Relaxed crystal structures

Y5Au2Si2 (Cmce), relaxed in r2SCAN:
{"group": "Cmce", "cell": {"a": 15.42, "b": 7.506, "c": 7.508}, "sites": [["Y", "4a", 0, 0, 0], ["Y", "16g", 0.1353, 0.1793, 0.3284], ["Au", "8d", 0.2068, 0, 0], ["Si", "8f", 0, 0.1185, 0.6203]]}

Y3CuAl3Si2 (P-62m), relaxed in r2SCAN:
{"group": "P-62m", "cell": {"a": 6.906, "c": 4.169}, "sites": [["Y", "3f", 0.4059, 0, 0], ["Cu", "1a", 0, 0, 0], ["Al", "3g", 0.7646, 0, 0.5], ["Si", "2d", "1/3", "2/3", 0.5]]}

Y10Ga3Bi3 (P-62m), relaxed in r2SCAN:
{"group": "P-62m", "cell": {"a": 8.834, "c": 6.592}, "sites": [["Y", "3f", 0.2402, 0, 0], ["Y", "3g", 0.7618, 0, 0.5], ["Y", "4h", "1/3", "2/3", 0.2365], ["Ga", "3f", 0.6075, 0, 0], ["Bi", "3g", 0.3978, 0, 0.5]]}
